Relaxed structures: P63/mcm Zr5Ge3(10-10) on Fm-3m LiBr(100)

2 cells of Zr5Ge3(10-10) on 6 of LiBr(100), with [0001] along [001]; the film is strained by +1.2% and −2.7% in the plane and +0.3% along its normal. The learned potential PET-MAD placed the film on the substrate, for up to three pairs of terminations. DFT then relaxed up to 6 Å on each side of the interface, with the rest of the substrate held and the rest of the film rigid, and the same atoms of each slab alone.

The interface (42 Br, 24 Ge, 42 Li and 40 Zr atoms), relaxed in r2SCAN+rVV10:
148
Lattice="3.8478 3.8478 0 -11.5434 11.5434 0 0 0 44.8" pbc="T T F"
Br -1.922 5.768 6.959
Br 1.925 5.768 6.959
Br -5.77 9.615 6.959
Br -1.922 9.615 6.959
Br -9.618 13.463 6.959
Br -5.77 13.463 6.959
Li 0.002 0.001 7.194
Li -3.846 3.849 7.194
Li 0.002 3.849 7.194
Li -7.694 7.697 7.194
Li -3.846 7.697 7.194
Li -7.694 11.545 7.194
Li -1.912 1.931 9.673
Li -5.76 5.779 9.673
Li -1.912 5.779 9.673
Li -9.608 9.627 9.673
Li -5.76 9.627 9.673
Li -9.608 13.474 9.673
Br 0.002 3.845 9.757
Br -3.846 7.692 9.757
Br 0.002 7.692 9.757
Br -7.694 11.54 9.757
Br -3.846 11.54 9.757
Br -7.694 15.388 9.757
Li 0 0 12.44
Br -1.924 1.924 12.44
Br 1.924 1.924 12.44
Li -3.848 3.848 12.44
Li 0 3.848 12.44
Br -5.772 5.772 12.44
Br -1.924 5.772 12.44
Li -7.696 7.696 12.44
Li -3.848 7.696 12.44
Br -9.62 9.62 12.44
Br -5.772 9.62 12.44
Li -7.696 11.543 12.44
Br 0 0 15.16
Li -1.924 1.924 15.16
Li 1.924 1.924 15.16
Br -3.848 3.848 15.16
Br 0 3.848 15.16
Li -5.772 5.772 15.16
Li -1.924 5.772 15.16
Br -7.696 7.696 15.16
Br -3.848 7.696 15.16
Li -9.619 9.62 15.16
Li -5.772 9.62 15.16
Br -7.696 11.543 15.16
Li 0 0 17.881
Br -1.924 1.924 17.881
Br 1.924 1.924 17.881
Li -3.848 3.848 17.881
Li 0 3.848 17.881
Br -5.772 5.772 17.881
Br -1.924 5.772 17.881
Li -7.696 7.696 17.881
Li -3.848 7.696 17.881
Br -9.619 9.62 17.881
Br -5.772 9.62 17.881
Li -7.696 11.543 17.881
Li -1.795 1.921 20.54
Li 1.919 2.055 20.537
Br 0.05 0.054 20.607
Br 0.053 3.899 20.606
Li -1.91 5.736 20.563
Br -3.905 7.609 20.577
Br 0.015 7.645 20.619
Li -5.788 9.479 20.6
Li -2.066 9.604 20.6
Br -3.935 11.488 20.577
Br -7.747 11.56 20.619
Li -5.809 13.483 20.564
Li -4.049 4.181 23.111
Li -7.363 11.344 23.111
Br -2.093 5.761 23.325
Br -5.785 13.301 23.325
Br -5.949 9.291 23.391
Br -2.254 9.445 23.391
Li -4.177 7.295 23.633
Li -4.252 11.217 23.634
Br -1.14 2.31 23.792
Br 2.306 2.717 23.799
Li 0.318 5.347 24.104
Li -10.045 11.867 24.104
Zr -2.326 3.925 25.744
Zr -1.731 7.432 25.727
Zr -7.96 9.815 25.727
Zr -7.619 13.067 25.745
Zr 0.81 2.741 26.235
Zr 2.74 4.659 26.224
Zr -4.964 8.641 26.329
Zr -2.904 10.429 26.329
Ge -4.079 5.878 26.513
Ge -5.666 11.315 26.512
Ge 0.037 5.48 26.583
Ge -9.914 11.582 26.583
Ge -1.257 2.894 28.206
Ge -2.858 8.381 28.217
Ge -7.012 8.687 28.216
Ge -8.649 14.138 28.207
Zr -2.038 5.645 28.541
Zr -0.13 7.586 28.538
Zr -7.807 11.416 28.538
Zr -5.9 13.355 28.541
Zr 0.591 1.057 29.115
Zr 1.054 4.439 29.114
Zr -5.149 6.84 29.129
Zr -4.706 10.244 29.129
Zr -1.595 3.273 30.896
Ge -3.664 5.343 30.897
Ge -0.432 5.958 30.897
Zr -2.499 8.025 30.898
Zr -7.366 9.045 30.896
Ge -9.435 11.115 30.897
Ge -6.203 11.73 30.897
Zr -8.271 13.797 30.898
Zr 0.607 1.073 32.67
Zr 1.069 4.455 32.669
Zr -5.165 6.845 32.67
Zr -4.703 10.226 32.669
Zr -2.046 5.648 33.235
Zr -0.122 7.572 33.236
Zr -7.818 11.419 33.235
Zr -5.894 13.344 33.236
Ge -1.248 2.924 33.605
Ge -2.847 8.373 33.605
Ge -7.02 8.696 33.605
Ge -8.619 14.144 33.605
Ge 0.032 5.495 35.199
Ge -4.126 5.803 35.199
Ge -5.74 11.267 35.199
Ge -9.897 11.575 35.199
Zr 0.838 2.763 35.527
Zr 2.763 4.686 35.531
Zr -4.934 8.535 35.527
Zr -3.009 10.457 35.531
Zr -2.296 3.969 36.135
Zr -1.803 7.326 36.135
Zr -8.067 9.74 36.135
Zr -7.575 13.098 36.135
Zr 0.503 5.023 37.831
Zr -4.599 6.277 37.831
Zr -5.269 10.795 37.831
Zr -10.371 12.048 37.831
Ge -0.822 2.505 37.859
Ge 2.501 3.025 37.858
Ge -6.593 8.277 37.859
Ge -3.271 8.797 37.858

The strained slab of P63/mcm Zr5Ge3(10-10) alone (24 Ge and 40 Zr atoms), relaxed in r2SCAN+rVV10:
64
Lattice="3.8478 3.8478 0 -11.5434 11.5434 0 0 0 25.6" pbc="T T F"
Zr -2.2 3.86 6.822
Zr -1.915 7.424 6.822
Zr -7.971 9.632 6.822
Zr -7.686 13.196 6.821
Ge 0.012 5.496 7.16
Ge -4.126 5.787 7.168
Ge -5.759 11.268 7.159
Ge -9.898 11.559 7.168
Zr 0.829 2.756 7.252
Zr 2.752 4.68 7.253
Zr -4.943 8.528 7.253
Zr -3.019 10.452 7.252
Ge -1.223 2.885 9.214
Ge -2.89 8.399 9.216
Ge -6.995 8.656 9.214
Ge -8.662 14.171 9.215
Zr -2.057 5.642 9.465
Zr -0.133 7.565 9.465
Zr -7.828 11.413 9.465
Zr -5.905 13.337 9.465
Zr 0.645 1.016 10.026
Zr 1.013 4.496 10.025
Zr -5.127 6.788 10.026
Zr -4.759 10.267 10.025
Zr -1.604 3.265 11.853
Ge -3.673 5.335 11.854
Ge -0.441 5.95 11.853
Zr -2.508 8.016 11.854
Zr -7.376 9.036 11.853
Ge -9.444 11.106 11.854
Ge -6.212 11.721 11.853
Zr -8.28 13.788 11.854
Zr 0.598 1.064 13.626
Zr 1.059 4.446 13.625
Zr -5.174 6.836 13.626
Zr -4.712 10.218 13.625
Zr -2.055 5.639 14.191
Zr -0.131 7.563 14.193
Zr -7.827 11.411 14.191
Zr -5.903 13.335 14.193
Ge -1.258 2.915 14.561
Ge -2.856 8.364 14.561
Ge -7.029 8.687 14.561
Ge -8.628 14.136 14.561
Ge 0.022 5.486 16.155
Ge -4.135 5.795 16.155
Ge -5.749 11.258 16.155
Ge -9.906 11.566 16.155
Zr 0.829 2.754 16.483
Zr 2.753 4.677 16.487
Zr -4.943 8.526 16.483
Zr -3.018 10.449 16.487
Zr -2.305 3.96 17.091
Zr -1.812 7.317 17.091
Zr -8.076 9.732 17.091
Zr -7.584 13.089 17.091
Ge -0.831 2.496 18.816
Ge 2.492 3.017 18.814
Zr 0.494 5.014 18.787
Zr -4.608 6.268 18.788
Ge -6.603 8.268 18.816
Ge -3.28 8.788 18.814
Zr -5.278 10.786 18.787
Zr -10.38 12.04 18.788

The interface (42 Br, 24 Ge, 42 Li and 40 Zr atoms), relaxed in r2SCAN+rVV10:
148
Lattice="3.8478 3.8478 0 -11.5434 11.5434 0 0 0 44.8" pbc="T T F"
Br -1.922 5.768 6.821
Br 1.925 5.768 6.821
Br -5.77 9.615 6.821
Br -1.922 9.615 6.821
Br -9.618 13.463 6.821
Br -5.77 13.463 6.821
Li 0.002 0.001 7.056
Li -3.846 3.849 7.056
Li 0.002 3.849 7.056
Li -7.694 7.697 7.056
Li -3.846 7.697 7.056
Li -7.694 11.545 7.056
Li -1.912 1.931 9.534
Li -5.76 5.779 9.534
Li -1.912 5.779 9.534
Li -9.608 9.627 9.534
Li -5.76 9.627 9.534
Li -9.608 13.474 9.534
Br 0.002 3.845 9.618
Br -3.846 7.692 9.618
Br 0.002 7.692 9.618
Br -7.694 11.54 9.618
Br -3.846 11.54 9.618
Br -7.694 15.388 9.618
Li 0 0 12.301
Br -1.924 1.924 12.301
Br 1.924 1.924 12.301
Li -3.848 3.848 12.301
Li 0 3.848 12.301
Br -5.772 5.772 12.301
Br -1.924 5.772 12.301
Li -7.696 7.696 12.301
Li -3.848 7.696 12.301
Br -9.62 9.62 12.301
Br -5.772 9.62 12.301
Li -7.696 11.543 12.301
Br 0 0 15.022
Li -1.924 1.924 15.022
Li 1.924 1.924 15.022
Br -3.848 3.848 15.022
Br 0 3.848 15.022
Li -5.772 5.772 15.022
Li -1.924 5.772 15.022
Br -7.696 7.696 15.022
Br -3.848 7.696 15.022
Li -9.619 9.62 15.022
Li -5.772 9.62 15.022
Br -7.696 11.543 15.022
Li 0 0 17.743
Br -1.924 1.924 17.743
Br 1.924 1.924 17.743
Li -3.848 3.848 17.743
Li 0 3.848 17.743
Br -5.772 5.772 17.743
Br -1.924 5.772 17.743
Li -7.696 7.696 17.743
Li -3.848 7.696 17.743
Br -9.619 9.62 17.743
Br -5.772 9.62 17.743
Li -7.696 11.543 17.743
Li 1.928 1.929 20.3
Br -11.533 11.546 20.322
Li 1.872 5.604 20.439
Li -2.05 5.67 20.413
Br -3.855 7.68 20.45
Li -5.656 9.723 20.403
Li -9.558 9.789 20.396
Br -0.108 3.705 20.534
Br -0.096 7.516 20.522
Br -7.615 7.879 20.486
Br -7.595 11.708 20.499
Li -1.957 9.629 20.666
Br -5.412 9.854 23.021
Br -2.368 5.554 23.104
Br 1.982 4.957 23.187
Br -9.544 10.387 23.171
Li -3.953 7.683 23.312
Li -0.761 3.576 23.435
Li -0.493 7.304 23.394
Li -7.474 8.364 23.407
Br -1.995 9.599 23.411
Li -6.93 11.832 23.436
Li -11.49 11.506 24.529
Br -9.541 13.461 25.265
Ge -1.201 3.333 26.02
Zr 1.333 4.671 25.964
Zr -3.238 5.272 25.999
Ge -0.615 6.586 26.009
Ge -6.905 8.841 26.012
Zr -4.249 10.13 25.984
Zr -8.886 10.73 25.974
Ge -6.327 12.048 26.009
Zr 0.276 1.691 27.665
Zr -5.429 7.443 27.729
Zr -2.096 7.972 27.735
Zr -7.81 13.707 27.66
Zr -2.79 2.932 28.314
Zr -0.877 4.874 28.307
Zr -8.591 8.628 28.31
Zr -6.658 10.535 28.309
Ge 1.854 4.03 28.615
Ge -9.389 11.372 28.621
Ge -3.609 5.632 28.674
Ge -3.923 9.781 28.666
Ge -0.713 2.742 30.227
Ge -6.822 12.667 30.224
Ge -1.041 6.918 30.251
Ge -6.495 8.492 30.251
Zr -5.691 5.783 30.632
Zr -3.768 7.708 30.617
Zr -11.464 11.552 30.58
Zr -9.539 13.476 30.575
Zr -2.574 4.586 31.174
Zr 0.811 5.05 31.172
Zr -8.346 10.358 31.174
Zr -4.961 10.822 31.172
Zr -0.371 2.385 32.946
Ge 2.312 3.552 32.945
Ge -4.075 6.091 32.944
Zr -1.39 7.253 32.944
Zr -6.142 8.157 32.946
Ge -3.459 9.323 32.945
Ge -9.847 11.862 32.944
Zr -7.162 13.025 32.944
Zr -2.578 4.588 34.699
Zr 0.812 5.05 34.705
Zr -8.35 10.36 34.699
Zr -4.959 10.822 34.705
Zr -5.692 5.782 35.308
Zr -3.767 7.705 35.31
Zr -11.464 11.554 35.308
Zr -9.539 13.477 35.31
Ge -0.744 2.76 35.611
Ge -1.019 6.88 35.611
Ge -6.516 8.531 35.611
Ge -6.791 12.652 35.611
Ge -3.607 5.623 37.343
Ge -9.379 11.394 37.343
Ge 1.848 4.018 37.354
Ge -3.923 9.789 37.354
Zr -2.808 2.893 37.6
Zr -0.881 4.82 37.604
Zr -8.58 8.665 37.6
Zr -6.653 10.592 37.604
Zr 0.273 1.746 38.011
Zr -5.499 7.518 38.011
Zr -2.035 7.896 38.013
Zr -7.807 13.667 38.013

The strained slab of P63/mcm Zr5Ge3(10-10) alone (24 Ge and 40 Zr atoms), relaxed in r2SCAN+rVV10:
64
Lattice="3.8478 3.8478 0 -11.5434 11.5434 0 0 0 25.6" pbc="T T F"
Ge -1.189 3.205 6.766
Zr 1.395 4.47 6.815
Zr -3.177 5.196 6.816
Ge -0.593 6.459 6.767
Ge -6.96 8.978 6.766
Zr -4.376 10.242 6.815
Zr -8.949 10.967 6.816
Ge -6.365 12.23 6.767
Zr 0.302 1.716 8.498
Zr -5.47 7.488 8.498
Zr -2.082 7.949 8.498
Zr -7.854 13.72 8.498
Zr -2.814 2.909 9.101
Zr -0.891 4.832 9.1
Zr -8.586 8.68 9.101
Zr -6.662 10.604 9.1
Ge 1.846 4.019 9.442
Ge -3.627 5.645 9.443
Ge -3.925 9.791 9.442
Ge -9.399 11.416 9.443
Ge -0.73 2.749 11.043
Ge -1.051 6.916 11.042
Ge -6.502 8.52 11.043
Ge -6.823 12.688 11.042
Zr -5.7 5.795 11.408
Zr -3.776 7.719 11.408
Zr -11.472 11.566 11.408
Zr -9.548 13.491 11.408
Zr -2.583 4.6 11.978
Zr 0.801 5.064 11.976
Zr -8.355 10.371 11.978
Zr -4.97 10.835 11.976
Zr -0.38 2.399 13.75
Ge 2.303 3.565 13.749
Ge -4.084 6.104 13.748
Zr -1.4 7.267 13.748
Zr -6.151 8.171 13.75
Ge -3.468 9.337 13.749
Ge -9.856 11.876 13.748
Zr -7.171 13.039 13.748
Zr -2.587 4.602 15.503
Zr 0.803 5.063 15.509
Zr -8.359 10.373 15.503
Zr -4.968 10.835 15.509
Zr -5.701 5.796 16.112
Zr -3.776 7.719 16.114
Zr -11.473 11.567 16.112
Zr -9.548 13.491 16.114
Ge -0.754 2.773 16.415
Ge -1.029 6.893 16.415
Ge -6.525 8.545 16.415
Ge -6.8 12.665 16.415
Ge -3.616 5.636 18.147
Ge -9.388 11.408 18.147
Ge 1.839 4.031 18.158
Ge -3.933 9.803 18.158
Zr -2.817 2.906 18.404
Zr -0.891 4.833 18.408
Zr -8.589 8.678 18.404
Zr -6.662 10.605 18.408
Zr 0.264 1.76 18.815
Zr -5.508 7.531 18.815
Zr -2.045 7.909 18.817
Zr -7.816 13.681 18.817

The interface (42 Br, 24 Ge, 42 Li and 40 Zr atoms), relaxed in r2SCAN+rVV10:
148
Lattice="3.8478 3.8478 0 -11.5434 11.5434 0 0 0 44.8" pbc="T T F"
Br -1.922 5.768 6.577
Br 1.925 5.768 6.577
Br -5.77 9.615 6.577
Br -1.922 9.615 6.577
Br -9.618 13.463 6.577
Br -5.77 13.463 6.577
Li 0.002 0.001 6.812
Li -3.846 3.849 6.812
Li 0.002 3.849 6.812
Li -7.694 7.697 6.812
Li -3.846 7.697 6.812
Li -7.694 11.545 6.812
Li -1.912 1.931 9.291
Li -5.76 5.779 9.291
Li -1.912 5.779 9.291
Li -9.608 9.627 9.291
Li -5.76 9.627 9.291
Li -9.608 13.474 9.291
Br 0.002 3.845 9.375
Br -3.846 7.692 9.375
Br 0.002 7.692 9.375
Br -7.694 11.54 9.375
Br -3.846 11.54 9.375
Br -7.694 15.388 9.375
Li 0 0 12.058
Br -1.924 1.924 12.058
Br 1.924 1.924 12.058
Li -3.848 3.848 12.058
Li 0 3.848 12.058
Br -5.772 5.772 12.058
Br -1.924 5.772 12.058
Li -7.696 7.696 12.058
Li -3.848 7.696 12.058
Br -9.62 9.62 12.058
Br -5.772 9.62 12.058
Li -7.696 11.543 12.058
Br 0 0 14.778
Li -1.924 1.924 14.778
Li 1.924 1.924 14.778
Br -3.848 3.848 14.778
Br 0 3.848 14.778
Li -5.772 5.772 14.778
Li -1.924 5.772 14.778
Br -7.696 7.696 14.778
Br -3.848 7.696 14.778
Li -9.619 9.62 14.778
Li -5.772 9.62 14.778
Br -7.696 11.543 14.778
Li 0 0 17.499
Br -1.924 1.924 17.499
Br 1.924 1.924 17.499
Li -3.848 3.848 17.499
Li 0 3.848 17.499
Br -5.772 5.772 17.499
Br -1.924 5.772 17.499
Li -7.696 7.696 17.499
Li -3.848 7.696 17.499
Br -9.619 9.62 17.499
Br -5.772 9.62 17.499
Li -7.696 11.543 17.499
Br -3.786 3.787 20.134
Li -5.664 5.665 20.07
Br -3.91 7.759 20.069
Li -5.789 9.64 20.066
Li -1.943 1.947 20.164
Li 1.911 1.944 20.168
Li -1.913 5.762 20.182
Br -7.763 7.765 20.204
Br 0.047 3.805 20.378
Li -9.641 9.652 20.364
Br -7.72 11.578 20.369
Br -0.034 0.042 20.504
Br -5.82 5.823 22.54
Li -3.785 7.636 22.641
Br -2.043 5.893 22.733
Li -7.646 7.649 22.791
Br -9.529 9.532 23.02
Li -0.321 4.172 23.249
Br -5.485 9.337 23.421
Li -7.489 11.339 23.432
Li -11.463 11.464 23.39
Br -2.067 2.071 23.634
Li -4.186 4.19 23.589
Br 1.541 2.311 23.799
Ge -1.266 5.117 26.014
Ge -5.453 5.456 25.951
Ge -7.1 10.95 26.025
Ge -11.211 11.214 26.059
Zr -0.484 2.399 26.19
Zr 1.452 4.333 26.189
Zr -6.248 8.211 26.257
Zr -4.361 10.099 26.255
Zr -9.344 9.347 26.67
Zr -3.131 6.982 26.806
Zr -3.618 3.621 26.92
Zr -8.923 12.774 26.872
Ge -2.095 2.098 28.595
Ge 1.121 2.73 28.599
Ge -7.904 7.906 28.579
Ge -4.625 8.477 28.597
Zr -0.059 0.062 28.679
Zr -0.906 4.756 28.674
Zr -5.839 5.843 28.65
Zr -6.691 10.541 28.665
Zr -3.611 3.614 30.391
Zr -3.129 6.98 30.383
Zr -9.395 9.398 30.38
Zr -8.92 12.771 30.389
Zr -0.491 2.418 30.964
Zr 1.433 4.342 30.965
Zr -6.263 8.19 30.964
Zr -4.339 10.114 30.965
Ge -1.299 5.15 31.334
Ge -5.458 5.462 31.333
Ge -7.071 10.921 31.334
Ge -11.229 11.234 31.333
Ge 1.587 2.266 32.919
Ge -2.573 2.575 32.918
Ge -4.185 8.038 32.919
Ge -8.345 8.346 32.918
Zr -3.378 5.305 33.289
Zr -1.454 7.229 33.29
Zr -9.15 11.077 33.289
Zr -7.225 13.001 33.29
Zr -0.728 0.73 33.867
Zr -0.26 4.11 33.867
Zr -6.5 6.502 33.867
Zr -6.032 9.881 33.867
Zr 1.917 1.931 35.604
Zr -2.908 2.909 35.602
Ge -5.001 5.006 35.645
Ge -1.758 5.609 35.643
Zr -3.854 7.702 35.604
Zr -8.68 8.681 35.602
Ge -10.772 10.777 35.645
Ge -7.53 11.38 35.643
Zr -0.722 0.724 37.463
Zr -0.268 4.114 37.451
Zr -6.493 6.496 37.463
Zr -6.04 9.886 37.451
Zr -3.379 5.302 37.976
Zr -1.458 7.233 37.974
Zr -9.151 11.074 37.976
Zr -7.229 13.004 37.974
Ge 1.588 2.259 38.309
Ge 1.268 6.422 38.305
Ge -4.184 8.031 38.309
Ge -4.504 12.194 38.305

The strained slab of P63/mcm Zr5Ge3(10-10) alone (24 Ge and 40 Zr atoms), relaxed in r2SCAN+rVV10:
64
Lattice="3.8478 3.8478 0 -11.5434 11.5434 0 0 0 25.6" pbc="T T F"
Ge -1.359 5.209 6.597
Ge -5.555 5.557 6.596
Ge -7.131 10.981 6.597
Ge -11.327 11.329 6.596
Zr -0.57 2.497 7.001
Zr 1.352 4.422 7.002
Zr -6.342 8.269 7.001
Zr -4.42 10.194 7.002
Zr -3.699 3.701 7.466
Zr -3.216 7.066 7.466
Zr -9.47 9.473 7.466
Zr -8.987 12.838 7.466
Zr -0.14 0.143 9.324
Ge -2.215 2.219 9.291
Ge 1.073 2.778 9.291
Zr -1.002 4.853 9.324
Zr -5.912 5.915 9.324
Ge -7.987 7.99 9.291
Ge -4.698 8.549 9.291
Zr -6.774 10.624 9.324
Zr -3.701 3.704 11.072
Zr -3.214 7.065 11.073
Zr -9.472 9.475 11.072
Zr -8.985 12.837 11.073
Zr -0.57 2.497 11.636
Zr 1.354 4.421 11.638
Zr -6.342 8.269 11.636
Zr -4.418 10.193 11.638
Ge -1.378 5.229 12.007
Ge -5.537 5.541 12.006
Ge -7.15 11 12.007
Ge -11.309 11.313 12.006
Ge 1.508 2.345 13.592
Ge -2.652 2.653 13.591
Ge -4.264 8.117 13.592
Ge -8.424 8.425 13.591
Zr -3.457 5.384 13.962
Zr -1.533 7.308 13.962
Zr -9.229 11.156 13.962
Zr -7.304 13.08 13.962
Zr -0.807 0.809 14.539
Zr -0.339 4.189 14.54
Zr -6.579 6.58 14.539
Zr -6.111 9.96 14.54
Zr 1.838 2.01 16.277
Zr -2.987 2.988 16.274
Ge -5.08 5.085 16.318
Ge -1.837 5.687 16.316
Zr -3.933 7.781 16.277
Zr -8.759 8.76 16.274
Ge -10.851 10.856 16.318
Ge -7.609 11.459 16.316
Zr -0.801 0.803 18.136
Zr -0.347 4.193 18.124
Zr -6.572 6.575 18.136
Zr -6.119 9.965 18.124
Zr -3.458 5.381 18.649
Zr -1.537 7.311 18.647
Zr -9.23 11.153 18.649
Zr -7.308 13.083 18.647
Ge 1.509 2.338 18.982
Ge 1.189 6.501 18.978
Ge -4.263 8.11 18.982
Ge -4.583 12.273 18.978
